Relaxed structures from a DFT study of Mg on Ta's site in Ta2O5 (C2/c)

They can include metastable forms and reference structures, such as a clean host or a free molecule. Learned potentials proposed many of the starting structures, and made any amorphous part.

A periodic cell (MgO50Ta19, charge -3), relaxed in r2SCAN:
70
Lattice="6.4114 -7.3006 0.0282 -7.7548 -2.4335 5.341 -5.068 -7.3006 -5.3974" pbc="T T T"
Ta -0.648 -13.465 -4.131
O -5.445 -6.901 -4.043
Ta -3.634 -11.022 -3.929
Mg -3.609 -6.127 -3.913
O -1.782 -14.958 -3.375
O -1.787 -10.081 -3.4
O 2.094 -11.857 -2.825
O -4.306 -9.462 -2.847
O -7.162 -9.997 -2.58
O -0.747 -12.45 -2.547
O -0.761 -7.573 -2.548
O -3.27 -11.802 -2.045
O 3.136 -9.366 -1.995
O -3.264 -6.961 -1.946
Ta -1.463 -10.999 -1.463
Ta -7.844 -8.491 -1.466
Ta -1.498 -6.058 -1.476
O -6.092 -12.621 -1.386
O 0.305 -10.222 -1.357
Ta 2.084 -10.946 -1.315
Ta -4.279 -8.472 -1.303
O -6.073 -7.786 -1.349
O 0.322 -5.376 -1.338
Ta -4.38 -13.512 -1.185
Ta 2.091 -6.049 -1.229
O -8.84 -11.842 -0.752
O -2.42 -14.244 -0.69
O -2.46 -9.386 -0.697
O 3.957 -6.947 -0.672
O -2.464 -4.507 -0.692
O -4.986 -14.91 -0.263
O -4.959 -9.98 -0.151
O 1.46 -7.594 -0.154
O -4.97 -5.119 -0.146
O 1.437 -2.711 -0.113
O -7.85 -14.335 0.103
O -1.439 -11.887 0.144
O -7.817 -9.455 0.099
O -1.437 -7.016 0.13
O -1.447 -2.164 0.115
O -10.289 -10.148 0.585
O -3.955 -12.507 0.669
O -3.96 -7.631 0.689
O 2.415 -5.212 0.661
O -3.945 -2.764 0.708
Ta -8.585 -10.945 1.211
Ta -2.112 -8.528 1.214
Ta -8.548 -6.123 1.233
Ta -2.144 -3.655 1.242
O -6.754 -11.656 1.278
O -0.336 -9.233 1.344
O -6.747 -6.793 1.323
O -0.359 -4.363 1.325
Ta -4.999 -10.961 1.401
Ta -4.985 -6.07 1.429
Ta 1.443 -8.509 1.456
O -3.126 -10.064 1.987
O -9.467 -7.613 2.005
O -3.116 -5.213 1.983
O -5.64 -9.464 2.532
O 0.789 -7.002 2.506
O -5.61 -4.604 2.572
O -2.113 -7.566 2.797
O -8.512 -5.107 2.783
O -4.625 -6.966 3.352
O -4.615 -2.085 3.355
Ta -2.791 -10.924 3.919
Ta -2.767 -6.069 3.937
O -1.014 -10.217 4.008
Ta -5.658 -3.603 4.179

A periodic cell (MgO50Ta19, charge -1), relaxed in r2SCAN:
70
Lattice="6.4114 -7.3006 0.0282 -7.7548 -2.4335 5.341 -5.068 -7.3006 -5.3974" pbc="T T T"
Ta -0.685 -13.458 -4.148
O -5.488 -6.913 -4.038
Mg -3.656 -6.308 -4.001
Ta -3.619 -10.995 -3.949
O -1.807 -14.963 -3.372
O -1.762 -10.065 -3.385
O 2.812 -11.823 -2.88
O -4.299 -9.467 -2.852
O -0.811 -7.44 -2.658
O -7.177 -9.989 -2.564
O -0.733 -12.479 -2.535
O -3.218 -11.804 -2.039
O 3.128 -9.34 -1.963
O -3.276 -6.985 -1.922
Ta -1.471 -10.976 -1.549
O 0.429 -10.359 -1.503
Ta -7.843 -8.461 -1.483
O -6.116 -12.62 -1.39
Ta -1.526 -6.128 -1.372
O 0.274 -5.372 -1.376
Ta -4.294 -8.499 -1.288
O -6.075 -7.779 -1.349
Ta 2.046 -6.035 -1.225
Ta -4.42 -13.506 -1.148
Ta 2.19 -10.895 -1.137
O -8.847 -11.843 -0.765
O -2.425 -9.394 -0.703
O 3.934 -6.95 -0.672
O -2.45 -14.251 -0.628
O -2.425 -4.536 -0.599
O -5.028 -14.911 -0.253
O 1.432 -7.588 -0.156
O -4.944 -5.181 -0.211
O -4.956 -9.99 -0.143
O 1.439 -2.729 -0.141
O -7.865 -14.326 0.119
O -7.802 -9.454 0.073
O -1.392 -11.799 0.169
O -1.408 -7.051 0.188
O -1.453 -2.184 0.153
O -10.295 -10.171 0.537
O -3.954 -12.465 0.634
O -3.96 -2.792 0.618
O -3.952 -7.66 0.7
O 2.408 -5.211 0.657
Ta -8.567 -10.918 1.143
Ta -8.512 -5.919 1.152
O -6.761 -11.675 1.295
O -0.336 -9.26 1.34
Ta -2.133 -8.592 1.255
O -6.805 -6.794 1.309
Ta -2.081 -3.696 1.296
Ta -5.028 -10.935 1.435
Ta -5.002 -6.109 1.409
O -0.327 -4.398 1.371
Ta 1.401 -8.455 1.486
O -3.134 -10.093 2.011
O -3.138 -5.222 1.98
O -9.935 -7.379 2.164
O -5.664 -9.444 2.524
O 0.76 -6.987 2.513
O -5.624 -4.615 2.507
O -2.122 -7.592 2.811
O -8.531 -5.104 2.8
O -4.651 -6.967 3.336
O -4.623 -2.093 3.321
Ta -2.786 -6.093 3.928
Ta -2.792 -10.918 3.975
O -1.01 -10.228 4.011
Ta -5.653 -3.625 4.119

A periodic cell (MgO50Ta19, charge +1), relaxed in r2SCAN:
70
Lattice="6.4114 -7.3006 0.0282 -7.7548 -2.4335 5.341 -5.068 -7.3006 -5.3974" pbc="T T T"
O 1.062 -14.13 -4.342
Ta -0.869 -13.322 -4.132
Ta -3.652 -10.849 -4.013
Mg -3.456 -6.202 -3.74
O -1.771 -14.899 -3.363
O -1.763 -10.061 -3.387
O 2.104 -11.893 -2.878
O -4.266 -9.384 -2.887
O -0.739 -12.427 -2.544
O -7.163 -9.979 -2.548
O -0.728 -7.552 -2.495
O -3.259 -11.739 -2.099
O 3.141 -9.393 -1.995
O -3.231 -6.955 -1.882
Ta -7.812 -8.486 -1.455
Ta -1.35 -10.856 -1.44
O -6.053 -7.725 -1.427
Ta -1.429 -6.052 -1.397
Ta -4.116 -13.191 -1.331
O -5.983 -12.797 -1.262
Ta 2.137 -11.053 -1.317
O 0.391 -10.193 -1.31
Ta -4.277 -8.443 -1.272
Ta 2.101 -6.052 -1.274
O 0.355 -5.324 -1.304
O -8.808 -11.812 -0.768
O -2.428 -9.369 -0.696
O 3.952 -6.932 -0.684
O -2.441 -4.487 -0.668
O -2.589 -14.31 -0.629
O -6.147 -16.179 -0.329
O -4.946 -10.015 -0.212
O -4.95 -5.163 -0.164
O 1.401 -2.682 -0.227
O 1.463 -7.529 -0.1
O -7.869 -14.283 0.135
O -1.503 -11.921 0.058
O -7.78 -9.418 0.119
O -1.452 -2.134 0.139
O -1.421 -7.003 0.198
O -10.257 -10.116 0.59
O -3.998 -12.58 0.673
O -3.964 -7.656 0.694
O 2.467 -5.176 0.708
O -3.935 -2.755 0.72
Ta -2.108 -8.543 1.234
O -6.754 -11.654 1.27
Ta -8.547 -10.89 1.257
O -6.739 -6.774 1.31
Ta -8.524 -6.092 1.29
Ta -2.133 -3.646 1.267
Ta -5.01 -10.957 1.361
O -0.334 -9.254 1.368
Ta 1.441 -8.544 1.439
Ta -4.966 -6.09 1.435
O -0.327 -4.319 1.374
O -3.14 -10.075 1.973
O -3.091 -5.21 2.011
O -9.449 -7.578 2.057
O -5.654 -9.477 2.513
O -5.605 -4.55 2.523
O 0.787 -7.064 2.656
O -2.101 -7.602 2.841
O -8.398 -5 2.799
O -4.611 -6.947 3.361
O -4.589 -2.057 3.357
Ta -2.948 -10.981 3.916
Ta -2.708 -6.11 3.918
Ta -5.437 -3.649 4.14
O -0.995 -10.053 4.22

A periodic cell (MgO50Ta19, charge -2, atomic moments summing to 0.8 μB), relaxed in r2SCAN:
70
Lattice="6.4114 -7.3006 0.0282 -7.7548 -2.4335 5.341 -5.068 -7.3006 -5.3974" pbc="T T T"
Ta -0.656 -13.466 -4.127
Ta -3.626 -10.975 -3.969
O -5.447 -6.897 -4.038
Mg -3.591 -6.186 -3.849
O -1.806 -14.95 -3.372
O -1.791 -10.079 -3.399
O 2.1 -11.864 -2.864
O -4.301 -9.46 -2.848
O -7.174 -9.991 -2.588
O -0.761 -7.578 -2.552
O -0.76 -12.437 -2.547
O -3.286 -11.8 -2.043
O 3.138 -9.379 -2
O -3.262 -6.971 -1.936
Ta -1.411 -10.967 -1.458
Ta -7.84 -8.487 -1.471
Ta -1.48 -6.074 -1.467
O -6.079 -12.638 -1.379
O -6.071 -7.787 -1.352
Ta -4.294 -13.313 -1.278
Ta 2.121 -10.976 -1.333
O 0.341 -10.218 -1.342
Ta -4.278 -8.484 -1.288
O 0.327 -5.368 -1.335
Ta 2.093 -6.038 -1.216
O -8.847 -11.846 -0.757
O -2.463 -14.255 -0.695
O -2.452 -9.39 -0.699
O 3.954 -6.952 -0.664
O -2.458 -4.512 -0.694
O -5.018 -14.846 -0.189
O -4.965 -5.137 -0.169
O 1.421 -2.709 -0.153
O -4.954 -9.997 -0.149
O 1.445 -7.566 -0.119
O -7.849 -14.338 0.106
O -1.47 -11.901 0.119
O -7.823 -9.452 0.095
O -1.434 -7.023 0.139
O -1.452 -2.172 0.11
O -10.301 -10.145 0.567
O -3.991 -12.544 0.661
O -3.959 -7.642 0.692
O 2.404 -5.196 0.667
O -3.95 -2.774 0.703
Ta -8.587 -10.94 1.198
Ta -2.114 -8.532 1.22
Ta -8.55 -6.14 1.235
Ta -2.125 -3.666 1.241
O -6.762 -11.657 1.277
O -0.333 -9.235 1.346
O -6.75 -6.793 1.314
O -0.344 -4.365 1.344
Ta -5.015 -10.952 1.422
Ta 1.46 -8.555 1.437
Ta -4.981 -6.07 1.415
O -3.131 -10.07 1.99
O -9.468 -7.626 2.012
O -3.114 -5.216 1.977
O -5.651 -9.473 2.549
O -5.612 -4.6 2.545
O 0.754 -7.065 2.608
O -2.113 -7.569 2.804
O -8.515 -5.104 2.77
O -4.622 -6.961 3.355
O -4.619 -2.081 3.358
Ta -2.789 -10.924 3.916
Ta -2.785 -6.084 3.936
O -1.011 -10.205 4.011
Ta -5.657 -3.599 4.144

A periodic cell (MgO50Ta19, atomic moments summing to 0.9 μB), relaxed in r2SCAN:
70
Lattice="6.4114 -7.3006 0.0282 -7.7548 -2.4335 5.341 -5.068 -7.3006 -5.3974" pbc="T T T"
O 1.073 -13.913 -4.281
Ta -0.947 -13.296 -4.13
Ta -3.664 -10.841 -3.989
Mg -3.372 -6.199 -3.706
O -1.762 -14.912 -3.375
O -1.774 -10.077 -3.375
O 2.151 -11.889 -2.858
O -4.28 -9.378 -2.878
O -7.16 -9.993 -2.555
O -0.772 -12.431 -2.528
O -0.748 -7.58 -2.53
O -3.283 -11.748 -2.074
O 3.158 -9.381 -2.013
O -3.229 -6.968 -1.874
Ta -7.822 -8.514 -1.471
Ta -1.349 -10.855 -1.419
O -6.06 -7.751 -1.411
Ta -1.407 -6.082 -1.403
Ta -4.147 -13.208 -1.337
O -6.009 -12.811 -1.261
Ta 2.184 -11.003 -1.33
O 0.397 -10.208 -1.315
Ta 2.123 -6.078 -1.297
O 0.367 -5.353 -1.311
Ta -4.281 -8.453 -1.241
O -8.819 -11.802 -0.775
O -2.602 -14.328 -0.658
O -2.426 -9.373 -0.697
O 3.96 -6.926 -0.684
O -2.417 -4.497 -0.68
O -4.923 -10.032 -0.186
O -4.928 -5.144 -0.172
O 1.442 -2.717 -0.212
O 1.47 -7.551 -0.12
O -5.985 -15.688 0.085
O -1.498 -11.929 0.07
O -7.792 -9.423 0.114
O -1.424 -2.126 0.139
O -7.978 -14.233 0.151
O -1.409 -7.015 0.196
O -10.275 -10.146 0.572
O -4.005 -12.615 0.653
O -3.95 -7.661 0.697
O 2.413 -5.198 0.727
O -3.923 -2.755 0.72
Ta -8.561 -10.928 1.207
Ta -2.126 -3.645 1.243
O -6.75 -11.661 1.271
O -0.332 -9.252 1.329
Ta -2.117 -8.529 1.268
O -6.728 -6.792 1.289
Ta -8.524 -6.137 1.258
Ta -4.993 -10.998 1.39
Ta 1.432 -8.553 1.427
Ta -4.97 -6.06 1.419
O -0.33 -4.329 1.377
O -3.134 -10.086 1.97
O -9.423 -7.64 2.036
O -3.077 -5.213 1.99
O -5.661 -9.482 2.49
O -5.581 -4.584 2.521
O 0.783 -7.071 2.632
O -8.504 -5.114 2.781
O -2.114 -7.597 2.854
O -4.598 -2.063 3.345
O -4.613 -6.962 3.353
Ta -2.794 -10.923 3.915
Ta -2.768 -6.061 3.936
O -0.993 -10.257 3.966
Ta -5.608 -3.58 4.112

A periodic cell (MgO50Ta19, charge -2, atomic moments summing to 0.8 μB), relaxed in r2SCAN:
70
Lattice="6.4114 -7.3006 0.0282 -7.7548 -2.4335 5.341 -5.068 -7.3006 -5.3974" pbc="T T T"
Ta -0.654 -13.481 -4.127
O -5.431 -6.885 -4.069
Ta -3.619 -10.989 -3.989
Mg -3.583 -6.169 -3.877
O -1.787 -14.971 -3.373
O -1.788 -10.097 -3.406
O 2.1 -11.866 -2.853
O -4.295 -9.478 -2.853
O -0.758 -12.448 -2.555
O -7.166 -10.033 -2.574
O -0.761 -7.595 -2.553
O -3.272 -11.81 -2.043
O 3.147 -9.381 -2.001
O -3.26 -6.98 -1.937
Ta -1.406 -10.971 -1.463
Ta -7.823 -8.539 -1.497
Ta -1.48 -6.088 -1.476
O -6.079 -7.792 -1.367
Ta -4.281 -13.354 -1.333
O -6.071 -12.72 -1.35
Ta 2.119 -10.974 -1.331
O 0.338 -10.219 -1.347
Ta -4.277 -8.489 -1.302
O 0.326 -5.384 -1.34
Ta 2.089 -6.069 -1.235
O -8.841 -11.856 -0.763
O -2.532 -14.31 -0.695
O -2.455 -9.406 -0.705
O 3.957 -6.956 -0.67
O -2.453 -4.521 -0.694
O -4.824 -14.921 -0.252
O -4.965 -9.997 -0.162
O 1.461 -7.606 -0.163
O -4.962 -5.137 -0.166
O 1.423 -2.722 -0.162
O -7.845 -14.351 0.101
O -1.441 -11.939 0.096
O -7.826 -9.465 0.09
O -1.433 -7.031 0.136
O -1.442 -2.176 0.118
O -10.295 -10.165 0.567
O -3.946 -12.503 0.657
O -3.959 -7.652 0.685
O 2.421 -5.211 0.66
O -3.936 -2.78 0.699
Ta -8.577 -10.954 1.194
Ta -2.116 -8.539 1.219
Ta -8.566 -6.124 1.246
Ta -2.129 -3.691 1.223
O -6.756 -11.666 1.269
O -0.333 -9.248 1.334
O -6.758 -6.799 1.297
O -0.344 -4.373 1.341
Ta -4.996 -10.974 1.395
Ta 1.449 -8.551 1.426
Ta -4.996 -6.086 1.407
O -3.125 -10.078 1.985
O -9.467 -7.63 2.01
O -3.106 -5.232 1.973
O -5.637 -9.473 2.527
O 0.782 -6.997 2.477
O -5.605 -4.616 2.551
O -2.104 -7.592 2.807
O -8.502 -5.116 2.784
O -4.62 -6.976 3.345
O -4.625 -2.09 3.329
Ta -2.792 -10.928 3.925
Ta -2.808 -6.104 3.929
O -1.011 -10.217 3.997
Ta -5.654 -3.595 4.143

A periodic cell (MgO120Ta47, charge -3), relaxed in r2SCAN:
168
Lattice="-12.8228 0 -0.0563 -3.7247 7.3006 -10.7666 -3.7247 -7.3006 -10.7666" pbc="T T T"
O -7.847 0.395 -20.166
O -10.601 -0.369 -19.526
O -13.117 0.25 -18.986
O -15.977 -0.298 -18.723
O -12.089 -2.106 -18.179
O -18.483 0.319 -18.131
Ta -16.706 1.223 -17.661
Ta -10.253 -1.182 -17.615
O -8.476 -0.503 -17.487
O -14.897 1.912 -17.503
Ta -6.686 -1.176 -17.436
Ta -13.134 1.223 -17.406
O -17.67 -2.106 -16.886
O -11.254 0.34 -16.855
O -17.677 2.783 -16.869
O -7.346 -2.709 -16.298
O -13.748 -0.287 -16.29
O -7.361 2.154 -16.282
O -10.258 -2.177 -16.047
O -16.666 0.265 -16.046
O -10.25 2.693 -16.015
O -12.753 -2.809 -15.504
O -6.36 -0.366 -15.451
O -12.762 2.086 -15.48
Ta -17.318 -1.225 -14.956
Ta -10.892 -3.675 -14.923
O -15.554 -1.958 -14.854
Ta -10.929 1.192 -14.91
Ta -17.351 3.63 -14.937
O -9.121 -4.385 -14.839
O -9.144 0.486 -14.818
O -15.563 2.929 -14.83
Ta -7.343 -3.663 -14.733
Ta -13.769 -1.285 -14.712
Ta -7.37 1.183 -14.726
Ta -13.797 3.651 -14.721
O -5.52 -2.786 -14.15
O -11.931 -0.35 -14.191
O -11.909 4.494 -14.174
O -5.521 2.071 -14.138
O -14.408 -4.584 -13.695
O -8.035 -2.177 -13.611
O -14.458 0.256 -13.634
O -8.024 2.693 -13.598
O -14.4 5.124 -13.603
O -17.327 -5.137 -13.382
O -10.884 -2.724 -13.352
O -17.333 -0.283 -13.367
O -17.331 4.586 -13.357
O -10.91 2.142 -13.332
O -7.014 -4.53 -12.788
O -13.387 -2.072 -12.837
O -7.024 0.335 -12.77
O -13.42 2.754 -12.799
O -7.016 5.208 -12.765
Ta -11.572 -6.072 -12.235
O -9.8 -5.361 -12.163
Ta -5.172 -3.627 -12.193
O -16.242 -2.905 -12.167
Ta -11.644 -1.256 -12.224
O -9.829 -0.512 -12.16
Ta -5.183 1.213 -12.2
O -16.227 1.919 -12.154
Ta -11.576 3.653 -12.223
Ta -5.168 6.096 -12.194
Ta -14.446 1.217 -12.068
O -9.799 4.36 -12.133
Ta -8.026 -6.06 -12.025
Ta -14.533 -3.809 -11.971
Ta -8.078 -1.207 -12.04
Ta -8.025 3.663 -12.031
Ta -14.438 6.145 -12.005
O -12.564 -4.53 -11.486
O -6.195 -2.092 -11.456
O -12.61 0.338 -11.482
O -6.192 2.765 -11.459
O -12.574 5.175 -11.513
O -15.134 -5.213 -11.062
O -15.123 4.561 -10.973
O -8.71 -2.695 -10.911
O -15.11 -0.281 -10.942
O -8.701 2.15 -10.923
O -8.699 7.025 -10.927
O -11.542 -7.035 -10.668
O -11.578 2.683 -10.651
O -5.189 -4.604 -10.635
O -11.582 -2.168 -10.646
O -5.181 0.257 -10.626
O -5.176 5.114 -10.634
O -14.021 6.856 -10.184
O -7.742 -5.205 -10.129
O -14.099 -2.801 -10.128
O -7.691 -0.354 -10.097
O -14.096 2.073 -10.117
O -7.687 4.508 -10.09
Ta -12.302 6.087 -9.553
Ta -5.737 -6.167 -9.523
Ta -12.276 -3.722 -9.526
Ta -5.856 -1.261 -9.524
Ta -12.258 1.183 -9.547
Ta -5.851 3.627 -9.509
O -10.482 5.356 -9.476
O -10.481 -4.382 -9.447
Ta -8.701 -3.706 -9.354
O -4.073 -1.946 -9.423
Ta -15.111 -1.266 -9.38
O -10.479 0.477 -9.445
Ta -8.706 1.185 -9.352
O -4.074 2.913 -9.42
Ta -15.12 3.626 -9.393
Mg -15.1 -6.15 -9.331
Ta -8.729 6.069 -9.349
O -13.202 -5.207 -8.753
O -6.868 -2.788 -8.776
O -13.276 -0.356 -8.807
O -6.861 2.073 -8.781
O -13.271 4.492 -8.804
O -9.37 2.695 -8.251
O -2.984 -4.571 -8.227
O -9.374 -2.168 -8.233
O -2.961 0.254 -8.216
O -2.956 5.117 -8.219
O -12.25 -2.696 -7.976
O -5.852 -0.282 -7.958
O -12.259 2.144 -7.973
O -5.855 -5.15 -7.931
O -5.843 4.582 -7.94
O -8.389 -4.536 -7.41
O -14.761 -2.081 -7.444
O -8.354 0.339 -7.413
O -14.768 2.761 -7.438
Ta -12.916 -1.219 -6.861
Ta -12.934 3.661 -6.867
Ta -6.492 -3.684 -6.848
O -11.146 -0.504 -6.756
Ta -6.512 1.217 -6.833
O -11.151 4.355 -6.769
Ta -2.963 -3.678 -6.708
O -4.754 -2.927 -6.725
Ta -9.362 -1.223 -6.662
O -4.734 1.923 -6.745
Ta -9.374 3.654 -6.671
Ta -2.957 1.215 -6.645
O -7.541 -2.102 -6.093
O -13.943 0.336 -6.121
O -7.525 2.763 -6.108
O -10.032 2.134 -5.59
O -10.059 -2.708 -5.543
O -3.63 -0.279 -5.528
O -12.927 -2.17 -5.282
O -6.503 0.253 -5.268
O -12.928 2.689 -5.299
O -9.015 -0.355 -4.721
O -2.614 2.076 -4.703
O -2.61 -2.773 -4.641
Ta -7.202 -1.257 -4.155
Ta -13.598 1.187 -4.175
O -11.821 0.485 -4.084
O -5.413 -1.949 -4.049
Ta -3.641 -1.249 -3.955
Ta -10.05 1.221 -3.98
O -1.785 -0.353 -3.37
O -8.18 2.074 -3.426
O -4.287 0.256 -2.83
O -7.185 -0.286 -2.587
O -9.684 0.345 -2.057
O -12.495 -0.504 -1.415
O -2.464 0.336 -0.689

A periodic cell (MgO120Ta47, charge -1), relaxed in r2SCAN:
168
Lattice="-12.8228 0 -0.0563 -3.7247 7.3006 -10.7666 -3.7247 -7.3006 -10.7666" pbc="T T T"
O -7.883 0.407 -20.145
O -10.622 -0.369 -19.533
O -13.124 0.263 -18.997
O -16.021 -0.15 -18.828
O -12.096 -2.094 -18.184
O -18.488 0.312 -18.1
Ta -10.259 -1.18 -17.614
Ta -16.722 1.171 -17.559
O -8.482 -0.503 -17.482
O -14.924 1.919 -17.545
Ta -6.699 -1.192 -17.423
Ta -13.155 1.226 -17.421
O -17.669 -2.093 -16.872
O -11.26 0.355 -16.863
O -17.615 2.782 -16.786
O -7.302 2.129 -16.358
O -7.351 -2.709 -16.286
O -13.762 -0.262 -16.289
O -10.264 -2.16 -16.038
O -16.63 0.247 -15.994
O -10.218 2.724 -16.04
O -12.762 -2.786 -15.505
O -12.736 2.101 -15.503
O -6.344 -0.363 -15.436
Ta -10.913 -3.654 -14.925
Ta -17.354 -1.274 -14.911
Ta -10.908 1.221 -14.945
Ta -17.251 3.62 -14.909
O -9.146 -4.385 -14.838
O -15.566 -1.967 -14.844
O -9.124 0.513 -14.849
O -15.505 2.913 -14.807
Ta -7.377 -3.673 -14.722
Ta -13.8 -1.279 -14.715
Ta -7.349 1.203 -14.745
Ta -13.733 3.676 -14.74
O -11.917 -0.329 -14.185
O -11.895 4.514 -14.191
O -5.535 -2.801 -14.135
O -5.503 2.097 -14.145
O -14.417 -4.582 -13.682
O -8.039 -2.171 -13.608
O -14.451 0.272 -13.637
O -8.005 2.718 -13.643
O -14.398 5.139 -13.638
O -17.341 -5.137 -13.362
O -17.341 -0.287 -13.356
O -10.897 2.161 -13.36
O -17.324 4.613 -13.358
O -10.892 -2.711 -13.34
O -7.033 -4.527 -12.781
O -13.383 -2.054 -12.845
O -7.028 0.352 -12.792
O -13.4 2.776 -12.809
O -7.008 5.216 -12.805
Ta -11.642 -1.175 -12.313
Ta -11.593 -6.056 -12.243
O -9.82 -5.336 -12.163
Ta -5.19 -3.634 -12.172
O -16.265 -2.894 -12.173
O -9.828 -0.491 -12.178
Ta -5.182 1.228 -12.203
O -16.231 1.945 -12.175
Ta -11.558 3.662 -12.229
O -9.784 4.377 -12.153
Ta -5.17 6.118 -12.199
Ta -14.446 1.256 -12.083
Ta -8.015 3.667 -12.054
Ta -8.059 -6.042 -12.012
Ta -14.563 -3.797 -11.967
Ta -8.068 -1.192 -12.044
Ta -14.443 6.138 -12.04
O -6.212 -2.085 -11.46
O -12.61 0.362 -11.496
O -6.189 2.78 -11.469
O -12.565 5.189 -11.522
O -12.59 -4.524 -11.425
O -15.166 -5.19 -11.04
O -8.697 2.159 -10.95
O -15.119 4.569 -10.991
O -8.736 -2.681 -10.912
O -15.124 -0.231 -10.946
O -8.714 7.03 -10.937
O -11.54 -7.032 -10.692
O -11.562 2.701 -10.658
O -5.204 -4.593 -10.607
O -11.564 -2.073 -10.634
O -5.183 0.27 -10.63
O -5.183 5.138 -10.641
O -14.107 -2.728 -10.164
O -14.024 6.855 -10.218
O -7.77 -5.198 -10.134
O -7.692 -0.341 -10.105
O -14.087 2.101 -10.126
O -7.69 4.522 -10.111
Ta -12.247 -3.498 -9.619
Ta -12.299 6.087 -9.588
Ta -5.783 -6.174 -9.535
Ta -5.856 -1.243 -9.528
O -10.479 0.497 -9.453
Ta -12.256 1.209 -9.547
Ta -5.849 3.644 -9.518
O -10.492 5.363 -9.463
Mg -15.143 -6.31 -9.416
O -10.545 -4.358 -9.44
Ta -8.736 -3.688 -9.359
O -4.067 -1.932 -9.429
Ta -15.127 -1.195 -9.383
Ta -8.708 1.208 -9.368
O -4.071 2.933 -9.43
Ta -15.12 3.645 -9.402
Ta -8.731 6.066 -9.357
O -6.876 -2.787 -8.797
O -13.272 -0.327 -8.801
O -6.86 2.09 -8.793
O -13.269 4.527 -8.795
O -13.663 -4.945 -8.596
O -15.064 -4.536 -8.321
O -9.372 2.713 -8.262
O -9.38 -2.156 -8.242
O -2.97 0.297 -8.219
O -2.958 5.137 -8.227
O -12.264 -2.653 -7.975
O -5.85 -0.273 -7.958
O -12.254 2.168 -7.974
O -5.863 -5.166 -7.943
O -5.85 4.595 -7.946
O -8.371 -4.523 -7.414
O -14.761 -2.026 -7.419
O -8.349 0.357 -7.427
O -14.767 2.786 -7.439
Ta -6.501 -3.684 -6.886
O -4.639 -3.055 -6.879
Ta -12.931 3.679 -6.864
Ta -12.905 -1.167 -6.837
O -11.129 -0.48 -6.752
Ta -6.515 1.243 -6.848
O -11.155 4.387 -6.769
Ta -9.345 -1.198 -6.673
O -4.737 1.952 -6.748
Ta -9.382 3.667 -6.68
Ta -2.963 1.257 -6.64
Ta -2.856 -3.583 -6.55
O -7.507 -2.091 -6.122
O -13.94 0.366 -6.119
O -7.533 2.78 -6.108
O -10.034 -2.701 -5.567
O -10.042 2.153 -5.591
O -3.623 -0.266 -5.538
O -12.919 -2.156 -5.274
O -6.5 0.278 -5.28
O -12.931 2.712 -5.288
O -2.609 -2.782 -4.755
O -9.005 -0.342 -4.733
O -2.624 2.086 -4.699
Ta -7.186 -1.222 -4.169
Ta -13.595 1.214 -4.171
O -5.397 -1.938 -4.094
O -11.825 0.495 -4.087
Ta -10.057 1.235 -3.986
Ta -3.655 -1.179 -3.936
O -1.789 -0.344 -3.385
O -8.196 2.095 -3.42
O -4.318 0.282 -2.851
O -7.172 -0.262 -2.598
O -9.683 0.354 -2.065
O -12.494 -0.486 -1.414
O -2.485 0.349 -0.705
